Relaxed crystal structures

Sr2CaO3 (P-3m1), relaxed in r2SCAN:
{"group": "P-3m1", "cell": {"a": 3.56, "c": 8.743}, "sites": [["Ca", "1a", 0, 0, 0], ["Sr", "2d", "2/3", "1/3", 0.3269], ["O", "2d", "1/3", "2/3", 0.154], ["O", "1b", 0, 0, 0.5]]}

Sr2ZnO3 (Pnma), relaxed in r2SCAN:
{"group": "Pnma", "cell": {"a": 9.861, "b": 3.494, "c": 10.292}, "sites": [["Sr", "4c", 0.1635, 0.25, 0.4772], ["Sr", "4c", 0.5101, 0.25, 0.6664], ["Zn", "4c", 0.2538, 0.25, 0.2015], ["O", "4c", 0.1321, 0.25, 0.055], ["O", "4c", 0.4403, 0.25, 0.1387], ["O", "4c", 0.2767, 0.25, 0.7966]]}
